Relaxed structures from a DFT study of Ti on Ga's site at the threading edge (a-type) dislocation in GaN (P63mc)

They can include metastable forms and reference structures, such as a clean host or a free molecule. Learned potentials proposed many of the starting structures, and made any amorphous part.

The defect in the dipole's cell (Ga339N340Ti, net moment 1 μB), relaxed in r2SCAN:
680
Lattice="27.1054 0 -0.0001 1.511 27.6512 -0.0001 0 0 10.3674" pbc="T T T"
Ga 19.52 1.543 -0.001
Ga 22.858 1.595 0
Ga 12.818 1.77 0
Ga 26.249 1.755 0.001
Ga 2.558 1.94 0.001
Ga 9.425 1.951 0
Ga 4.122 4.737 0.001
Ga 7.866 4.755 0.001
Ga 17.972 9.8 0
Ga 21.072 9.765 0
Ga 24.164 9.842 0.003
Ga 14.908 9.936 -0.001
Ga 27.197 10.036 0.003
Ga 11.895 10.128 -0.001
Ga 19.516 12.534 -0.001
Ga 22.577 12.554 0.002
Ga 25.597 12.745 0.004
Ga 1.446 13.054 0.001
Ga 10.525 13.121 -0.001
Ga 4.453 13.263 0.001
Ga 7.514 13.284 0
Ga 24.041 15.417 0.01
Ga 26.987 15.765 0.004
Ga 12.075 15.861 0
Ga 2.9 15.971 0.005
Ga 9.045 16.012 0.003
Ga 5.971 16.053 0.003
Ti 22.471 18.087 0.01
Ga 13.68 18.607 0
Ga 1.294 18.688 0.007
Ga 10.614 18.747 0.003
Ga 4.388 18.796 0.005
Ga 7.507 18.815 0.004
Ga 23.466 21.15 0.009
Ga 15.453 21.312 0.007
Ga 26.632 21.368 0.013
Ga 2.705 21.5 0.005
Ga 9.106 21.546 0.002
Ga 12.292 21.456 0.001
Ga 5.906 21.563 0.003
Ga 21.029 23.658 0.013
Ga 17.499 23.908 0.003
Ga 24.573 23.928 0.009
Ga 14.12 24.094 0.001
Ga 27.975 24.124 0.005
Ga 10.797 24.237 0.001
Ga 4.21 24.255 0.003
Ga 7.507 24.293 0.001
Ga 19.345 26.477 -0.001
Ga 22.719 26.48 0.001
Ga 15.932 26.666 0.002
Ga 26.148 26.67 0.004
Ga 12.546 26.847 0.001
Ga 2.452 26.854 0.003
Ga 5.838 27.002 0.001
Ga 9.173 27 0
N 17.976 9.81 1.945
N 21.077 9.774 1.944
N 14.905 9.95 1.946
N 24.169 9.853 1.946
N 27.21 10.05 1.945
N 11.878 10.143 1.945
N 3.034 10.375 1.926
N 8.942 10.417 1.925
N 5.987 10.65 1.902
N 19.525 12.554 1.933
N 22.573 12.576 1.936
N 16.501 12.699 1.94
N 25.582 12.77 1.943
N 13.508 12.913 1.943
N 1.435 13.066 1.94
N 10.532 13.134 1.938
N 4.437 13.292 1.932
N 7.526 13.313 1.931
N 21.038 15.287 1.909
N 18.043 15.42 1.929
N 24.025 15.466 1.94
N 15.08 15.682 1.94
N 26.974 15.782 1.945
N 12.085 15.878 1.942
N 2.887 15.989 1.943
N 9.056 16.03 1.942
N 5.97 16.068 1.942
N 19.578 18.095 1.901
N 22.495 18.124 1.932
N 16.686 18.439 1.927
N 25.369 18.5 1.939
N 13.676 18.622 1.944
N 1.294 18.698 1.948
N 4.387 18.803 1.949
N 7.51 18.822 1.948
N 10.617 18.758 1.947
N 18.549 21.154 1.933
N 23.513 21.182 1.949
N 19.521 1.523 1.965
N 16.193 1.582 1.965
N 22.856 1.569 1.966
N 12.816 1.746 1.965
N 26.252 1.727 1.965
N 2.562 1.915 1.968
N 9.42 1.929 1.968
N 5.995 2.093 1.975
N 17.882 4.272 1.96
N 21.163 4.258 1.96
N 24.471 4.331 1.961
N 14.587 4.367 1.961
N 0.73 4.494 1.964
N 11.242 4.535 1.964
N 4.168 4.709 1.973
N 7.818 4.729 1.973
N 19.523 7.004 1.953
N 22.732 7.025 1.954
N 16.323 7.069 1.954
N 25.953 7.14 1.955
N 13.121 7.209 1.955
N 2.092 7.359 1.954
N 9.892 7.412 1.953
N 5.211 7.796 1.952
N 6.78 7.807 1.953
N 15.455 21.309 1.96
N 26.617 21.352 1.968
N 2.7 21.491 1.958
N 9.107 21.542 1.955
N 12.295 21.454 1.954
N 5.905 21.556 1.956
N 21.033 23.623 1.985
N 17.496 23.886 1.968
N 24.576 23.904 1.973
N 14.12 24.071 1.962
N 27.973 24.091 1.965
N 4.207 24.232 1.963
N 10.8 24.218 1.961
N 7.507 24.276 1.962
N 19.349 26.451 1.971
N 22.716 26.451 1.973
N 15.934 26.638 1.966
N 26.147 26.638 1.968
N 2.45 26.821 1.966
N 12.548 26.821 1.965
N 5.834 26.975 1.968
N 9.177 26.975 1.967
Ga 19.903 19.938 2.438
Ga 22.144 19.987 2.458
Ga 17.85 0.664 2.591
Ga 21.192 0.663 2.592
Ga 14.469 0.826 2.593
Ga 24.587 0.824 2.595
Ga 0.891 1.005 2.596
Ga 11.082 1.008 2.594
Ga 4.31 1.177 2.593
Ga 7.679 1.178 2.592
Ga 16.217 3.432 2.591
Ga 19.519 3.372 2.592
Ga 22.829 3.416 2.592
Ga 12.881 3.587 2.592
Ga 26.185 3.564 2.594
Ga 2.484 3.754 2.598
Ga 9.498 3.772 2.597
Ga 5.995 3.97 2.598
Ga 17.908 6.116 2.592
Ga 21.134 6.1 2.592
Ga 14.686 6.212 2.591
Ga 24.372 6.171 2.592
Ga 0.528 6.33 2.592
Ga 11.449 6.376 2.591
Ga 3.818 6.532 2.593
Ga 8.175 6.554 2.594
Ga 19.518 8.842 2.593
Ga 16.4 8.911 2.594
Ga 22.649 8.862 2.595
Ga 25.757 8.975 2.597
Ga 13.323 9.053 2.595
Ga 1.701 9.184 2.598
Ga 10.291 9.245 2.596
Ga 4.611 9.552 2.591
Ga 7.378 9.569 2.59
Ga 17.976 11.643 2.591
Ga 21.056 11.601 2.592
Ga 24.131 11.683 2.595
Ga 14.942 11.794 2.592
Ga 27.154 11.891 2.595
Ga 11.945 11.995 2.592
Ga 3.008 12.196 2.594
Ga 8.973 12.239 2.592
Ga 5.988 12.405 2.593
Ga 19.507 14.371 2.584
Ga 22.573 14.39 2.59
Ga 16.493 14.533 2.589
Ga 25.589 14.599 2.597
Ga 13.521 14.763 2.589
Ga 1.44 14.897 2.595
Ga 10.528 14.966 2.592
Ga 4.448 15.096 2.596
Ga 7.507 15.117 2.595
Ga 21.027 17.077 2.578
Ga 18.047 17.246 2.571
Ga 24.037 17.282 2.603
Ga 15.124 17.532 2.585
Ga 26.947 17.621 2.594
Ga 12.109 17.716 2.591
Ga 2.868 17.812 2.597
Ga 5.955 17.889 2.595
Ga 9.05 17.854 2.594
Ga 16.949 20.262 2.586
Ga 25.117 20.318 2.607
Ga 1.145 20.522 2.6
Ga 13.832 20.454 2.593
Ga 4.32 20.63 2.595
Ga 10.68 20.588 2.592
Ga 7.504 20.651 2.593
Ga 19.142 22.907 2.586
Ga 22.925 22.933 2.595
Ga 15.744 23.125 2.587
Ga 26.337 23.166 2.593
Ga 2.575 23.319 2.593
Ga 12.422 23.284 2.589
Ga 5.869 23.389 2.592
Ga 9.141 23.376 2.591
Ga 21.031 25.531 2.588
Ga 17.592 25.716 2.593
Ga 24.479 25.732 2.596
Ga 14.198 25.901 2.593
Ga 27.894 25.919 2.596
Ga 4.173 26.07 2.593
Ga 7.506 26.117 2.592
Ga 10.832 26.058 2.592
N 17.912 6.121 4.545
N 21.127 6.107 4.545
N 14.71 6.212 4.544
N 24.348 6.177 4.545
N 0.447 6.322 4.542
N 11.533 6.363 4.541
N 3.561 6.491 4.522
N 8.437 6.511 4.522
N 19.515 8.837 4.538
N 16.402 8.9 4.537
N 22.643 8.857 4.538
N 13.34 9.038 4.537
N 25.741 8.965 4.537
N 1.662 9.165 4.533
N 10.332 9.222 4.533
N 4.538 9.538 4.503
N 7.453 9.555 4.503
N 17.967 11.626 4.53
N 21.056 11.589 4.531
N 24.141 11.668 4.533
N 14.936 11.778 4.534
N 27.158 11.878 4.536
N 11.941 11.975 4.535
N 3.003 12.191 4.525
N 8.978 12.232 4.525
N 5.988 12.37 4.513
N 19.498 14.344 4.515
N 22.589 14.364 4.52
N 16.49 14.522 4.527
N 25.592 14.594 4.535
N 13.514 14.743 4.534
N 1.444 14.888 4.534
N 10.521 14.955 4.533
N 4.453 15.08 4.53
N 7.499 15.101 4.53
N 21.042 17.006 4.485
N 18.077 17.242 4.501
N 23.996 17.288 4.526
N 15.143 17.516 4.533
N 26.924 17.612 4.539
N 12.115 17.705 4.538
N 2.86 17.804 4.54
N 9.047 17.845 4.539
N 5.95 17.882 4.539
N 20.242 19.86 4.507
N 21.812 19.875 4.516
N 17.115 20.248 4.541
N 13.888 20.449 4.549
N 4.301 20.633 4.549
N 10.694 20.588 4.547
N 7.502 20.653 4.547
N 17.846 0.689 4.559
N 21.196 0.69 4.56
N 14.47 0.849 4.557
N 24.586 0.85 4.558
N 0.889 1.033 4.559
N 11.083 1.031 4.558
N 4.314 1.209 4.563
N 7.674 1.208 4.563
N 16.218 3.448 4.553
N 19.519 3.389 4.553
N 22.828 3.436 4.553
N 12.888 3.602 4.553
N 26.177 3.583 4.554
N 2.47 3.768 4.561
N 9.512 3.782 4.561
N 5.995 4.03 4.574
N 24.946 20.305 4.56
N 28.192 20.52 4.555
N 19.202 22.938 4.557
N 22.865 22.954 4.568
N 15.773 23.133 4.555
N 26.308 23.176 4.56
N 2.563 23.333 4.556
N 12.431 23.295 4.553
N 5.865 23.403 4.553
N 9.141 23.388 4.552
N 21.032 25.569 4.568
N 17.6 25.737 4.561
N 24.471 25.752 4.564
N 14.202 25.922 4.557
N 27.888 25.944 4.56
N 4.173 26.095 4.559
N 7.505 26.138 4.557
N 10.83 26.081 4.557
Ga 4.884 7.714 5.087
Ga 7.11 7.73 5.088
Ga 19.644 18.099 5.142
Ga 19.52 1.545 5.183
Ga 16.189 1.606 5.183
Ga 22.858 1.596 5.184
Ga 12.819 1.768 5.184
Ga 26.248 1.753 5.185
Ga 2.557 1.938 5.185
Ga 9.426 1.949 5.184
Ga 5.995 2.125 5.181
Ga 17.882 4.286 5.181
Ga 21.161 4.274 5.182
Ga 24.464 4.349 5.181
Ga 14.593 4.381 5.18
Ga 0.71 4.508 5.179
Ga 11.263 4.544 5.178
Ga 4.122 4.736 5.185
Ga 7.867 4.754 5.185
Ga 19.521 7.007 5.182
Ga 22.718 7.03 5.182
Ga 16.334 7.07 5.18
Ga 25.909 7.141 5.18
Ga 13.167 7.207 5.178
Ga 1.945 7.35 5.181
Ga 10.043 7.4 5.18
Ga 17.972 9.802 5.183
Ga 21.073 9.767 5.184
Ga 24.165 9.845 5.186
Ga 14.91 9.94 5.183
Ga 27.194 10.041 5.186
Ga 11.895 10.129 5.183
Ga 3.012 10.374 5.181
Ga 8.969 10.415 5.179
Ga 5.99 10.574 5.168
Ga 19.516 12.538 5.182
Ga 22.579 12.558 5.185
Ga 16.494 12.69 5.181
Ga 25.589 12.76 5.186
Ga 13.5 12.895 5.182
Ga 1.444 13.056 5.185
Ga 10.527 13.122 5.183
Ga 4.452 13.264 5.184
Ga 7.514 13.285 5.184
Ga 21.036 15.249 5.176
Ga 18.05 15.422 5.174
Ga 24.018 15.461 5.184
Ga 15.076 15.664 5.18
Ga 26.981 15.769 5.188
Ga 12.079 15.862 5.184
Ga 2.896 15.973 5.189
Ga 9.046 16.013 5.187
Ga 5.969 16.054 5.187
Ga 22.411 18.124 5.161
Ga 16.729 18.416 5.185
Ga 25.333 18.482 5.199
Ga 13.696 18.605 5.186
Ga 1.275 18.684 5.193
Ga 10.621 18.746 5.187
Ga 4.38 18.796 5.19
Ga 7.507 18.815 5.188
Ga 18.845 21.106 5.166
Ga 23.201 21.126 5.193
Ga 15.561 21.289 5.176
Ga 26.514 21.34 5.184
Ga 2.666 21.493 5.188
Ga 9.114 21.544 5.185
Ga 12.328 21.45 5.184
Ga 5.896 21.56 5.186
Ga 21.03 23.69 5.192
Ga 17.52 23.891 5.188
Ga 24.551 23.91 5.194
Ga 14.135 24.079 5.184
Ga 27.957 24.105 5.188
Ga 4.203 24.248 5.186
Ga 10.804 24.231 5.184
Ga 7.507 24.289 5.185
Ga 19.344 26.484 5.184
Ga 22.718 26.486 5.185
Ga 15.937 26.659 5.186
Ga 26.142 26.664 5.188
Ga 2.447 26.846 5.187
Ga 12.55 26.841 5.185
Ga 5.837 26.998 5.184
Ga 9.174 26.996 5.184
N 19.581 18.087 7.049
N 19.521 1.522 7.148
N 16.193 1.581 7.149
N 12.817 1.745 7.148
N 26.251 1.725 7.149
N 17.882 4.272 7.143
N 21.163 4.258 7.143
N 24.47 4.33 7.145
N 14.587 4.367 7.145
N 0.729 4.494 7.148
N 11.242 4.535 7.148
N 19.523 7.003 7.137
N 22.732 7.025 7.138
N 16.323 7.069 7.137
N 25.954 7.14 7.139
N 13.121 7.209 7.139
N 2.091 7.359 7.137
N 9.892 7.412 7.137
N 5.211 7.796 7.136
N 6.78 7.807 7.136
N 17.976 9.809 7.128
N 21.076 9.772 7.128
N 24.17 9.852 7.129
N 14.906 9.95 7.13
N 11.878 10.143 7.128
N 27.21 10.05 7.128
N 3.034 10.376 7.109
N 8.942 10.418 7.108
N 5.987 10.65 7.085
N 19.523 12.551 7.117
N 22.574 12.572 7.119
N 16.502 12.7 7.122
N 25.581 12.772 7.125
N 13.508 12.914 7.127
N 1.434 13.067 7.124
N 10.532 13.134 7.122
N 4.437 13.293 7.115
N 7.526 13.313 7.115
N 21.036 15.268 7.097
N 18.046 15.424 7.106
N 24.019 15.467 7.116
N 15.081 15.684 7.124
N 26.972 15.784 7.13
N 12.085 15.879 7.126
N 2.886 15.99 7.126
N 9.056 16.031 7.125
N 5.969 16.068 7.126
N 22.467 18.117 7.075
N 16.695 18.441 7.123
N 25.361 18.501 7.136
N 13.68 18.622 7.127
N 1.287 18.697 7.133
N 4.385 18.802 7.132
N 7.509 18.822 7.132
N 10.619 18.758 7.13
N 18.614 21.144 7.085
N 23.413 21.147 7.122
N 15.474 21.308 7.121
N 26.592 21.351 7.127
N 2.691 21.49 7.137
N 9.109 21.542 7.137
N 12.301 21.453 7.134
N 5.903 21.556 7.138
N 14.122 24.068 7.144
N 27.97 24.087 7.148
N 4.206 24.23 7.146
N 10.801 24.217 7.144
N 7.507 24.275 7.145
N 15.936 26.635 7.15
N 2.448 26.819 7.149
N 12.548 26.82 7.148
N 22.856 1.567 7.15
N 2.562 1.914 7.152
N 9.42 1.929 7.151
N 5.995 2.092 7.158
N 4.168 4.709 7.156
N 7.818 4.728 7.157
N 21.031 23.62 7.173
N 17.501 23.877 7.153
N 24.566 23.887 7.158
N 19.35 26.449 7.156
N 22.714 26.449 7.157
N 26.144 26.633 7.152
N 5.833 26.974 7.151
N 9.178 26.974 7.151
Ga 21.024 17.063 7.72
Ga 17.85 0.662 7.776
Ga 21.191 0.661 7.777
Ga 14.47 0.824 7.776
Ga 24.586 0.82 7.778
Ga 0.891 1.004 7.779
Ga 11.082 1.007 7.777
Ga 4.31 1.176 7.776
Ga 7.679 1.178 7.775
Ga 16.217 3.431 7.775
Ga 19.519 3.371 7.776
Ga 22.829 3.415 7.776
Ga 12.881 3.587 7.776
Ga 26.185 3.563 7.777
Ga 2.483 3.753 7.781
Ga 9.498 3.771 7.78
Ga 5.995 3.97 7.781
Ga 17.907 6.115 7.776
Ga 21.133 6.1 7.776
Ga 14.685 6.212 7.775
Ga 24.372 6.171 7.776
Ga 0.528 6.33 7.775
Ga 11.449 6.376 7.774
Ga 3.818 6.532 7.777
Ga 8.175 6.554 7.777
Ga 19.518 8.841 7.777
Ga 16.4 8.91 7.777
Ga 22.649 8.861 7.778
Ga 25.757 8.975 7.78
Ga 13.323 9.053 7.778
Ga 1.701 9.184 7.781
Ga 10.291 9.245 7.78
Ga 4.611 9.553 7.774
Ga 7.378 9.57 7.774
Ga 17.975 11.64 7.775
Ga 21.055 11.599 7.775
Ga 24.133 11.682 7.778
Ga 14.942 11.794 7.775
Ga 27.153 11.892 7.778
Ga 11.945 11.995 7.775
Ga 3.007 12.196 7.778
Ga 8.973 12.239 7.776
Ga 5.988 12.405 7.777
Ga 19.502 14.365 7.768
Ga 22.577 14.384 7.772
Ga 16.494 14.534 7.77
Ga 25.585 14.602 7.777
Ga 13.522 14.764 7.774
Ga 1.439 14.898 7.779
Ga 10.528 14.967 7.776
Ga 4.447 15.097 7.78
Ga 7.507 15.118 7.779
Ga 18.054 17.243 7.769
Ga 24.015 17.284 7.758
Ga 15.126 17.532 7.774
Ga 26.941 17.621 7.784
Ga 12.111 17.717 7.775
Ga 2.865 17.813 7.781
Ga 5.954 17.889 7.779
Ga 9.05 17.854 7.778
Ga 19.816 19.857 7.785
Ga 22.187 19.879 7.837
Ga 16.958 20.272 7.775
Ga 25.101 20.327 7.781
Ga 1.133 20.524 7.774
Ga 13.841 20.456 7.768
Ga 4.317 20.63 7.775
Ga 10.682 20.589 7.772
Ga 7.504 20.651 7.775
Ga 19.146 22.9 7.783
Ga 22.913 22.919 7.792
Ga 15.744 23.123 7.771
Ga 26.336 23.162 7.778
Ga 2.574 23.317 7.776
Ga 12.422 23.283 7.772
Ga 5.869 23.388 7.775
Ga 9.141 23.376 7.774
Ga 21.03 25.527 7.777
Ga 17.593 25.712 7.774
Ga 24.476 25.723 7.777
Ga 14.198 25.9 7.775
Ga 27.893 25.917 7.777
Ga 4.173 26.069 7.776
Ga 7.506 26.117 7.775
Ga 10.832 26.058 7.775
N 21.041 17.024 9.649
N 19.621 19.775 9.612
N 17.847 0.685 9.744
N 21.194 0.686 9.744
N 14.468 0.853 9.74
N 24.587 0.855 9.741
N 0.891 1.038 9.742
N 11.081 1.035 9.741
N 4.315 1.212 9.747
N 7.674 1.211 9.746
N 16.218 3.447 9.737
N 19.519 3.387 9.737
N 22.827 3.436 9.737
N 12.888 3.603 9.737
N 26.177 3.585 9.737
N 2.471 3.77 9.745
N 9.511 3.784 9.745
N 17.912 6.12 9.729
N 21.127 6.106 9.729
N 14.71 6.211 9.728
N 24.347 6.176 9.728
N 0.447 6.322 9.725
N 11.533 6.363 9.725
N 3.562 6.491 9.706
N 8.437 6.511 9.706
N 19.515 8.835 9.721
N 16.402 8.899 9.721
N 22.643 8.856 9.721
N 13.339 9.035 9.72
N 25.741 8.963 9.721
N 1.664 9.162 9.716
N 10.332 9.221 9.716
N 4.539 9.537 9.686
N 7.453 9.554 9.686
N 17.966 11.623 9.714
N 21.055 11.586 9.714
N 24.14 11.666 9.717
N 14.931 11.771 9.717
N 27.165 11.87 9.718
N 11.939 11.973 9.719
N 3.005 12.189 9.709
N 8.977 12.231 9.708
N 5.989 12.368 9.697
N 19.495 14.341 9.701
N 22.586 14.362 9.705
N 16.474 14.503 9.708
N 25.61 14.571 9.715
N 13.508 14.739 9.718
N 1.45 14.885 9.718
N 10.518 14.953 9.717
N 4.456 15.078 9.714
N 7.499 15.099 9.713
N 18.037 17.194 9.695
N 24.05 17.224 9.695
N 15.119 17.508 9.716
N 26.944 17.606 9.726
N 12.103 17.702 9.721
N 2.871 17.8 9.723
N 9.043 17.843 9.722
N 5.953 17.88 9.722
N 22.47 19.737 9.703
N 16.914 20.274 9.722
N 25.169 20.345 9.726
N 1.16 20.525 9.73
N 13.821 20.452 9.725
N 4.324 20.632 9.73
N 10.673 20.588 9.728
N 7.502 20.653 9.729
N 15.744 23.148 9.741
N 26.34 23.196 9.746
N 2.576 23.34 9.74
N 12.419 23.301 9.737
N 5.868 23.405 9.737
N 9.138 23.39 9.736
N 17.592 25.747 9.742
N 24.478 25.761 9.743
N 14.195 25.933 9.739
N 27.896 25.957 9.741
N 4.177 26.101 9.742
N 7.505 26.141 9.74
N 10.827 26.085 9.741
N 5.996 4.031 9.757
N 19.159 22.937 9.752
N 22.909 22.943 9.76
N 21.033 25.549 9.754
Ga 4.885 7.714 10.271
Ga 7.11 7.73 10.271
Ga 16.703 18.424 10.35
Ga 16.19 1.605 10.366
Ga 5.996 2.127 10.365
Ga 17.882 4.285 10.365
Ga 21.161 4.273 10.366
Ga 24.463 4.348 10.365
Ga 14.593 4.38 10.363
Ga 0.71 4.508 10.363
Ga 11.263 4.545 10.361
Ga 19.521 7.006 10.365
Ga 22.718 7.029 10.365
Ga 16.334 7.069 10.364
Ga 25.909 7.14 10.364
Ga 13.166 7.205 10.362
Ga 1.946 7.349 10.364
Ga 10.043 7.4 10.363
Ga 3.013 10.373 10.364
Ga 8.968 10.414 10.363
Ga 5.99 10.573 10.352
Ga 16.488 12.68 10.366
Ga 13.498 12.892 10.365
Ga 21.031 15.247 10.356
Ga 18.029 15.396 10.364
Ga 15.07 15.66 10.362
Ga 19.589 18.083 10.352
Ga 25.365 18.506 10.361
Ga 18.625 21.128 10.356
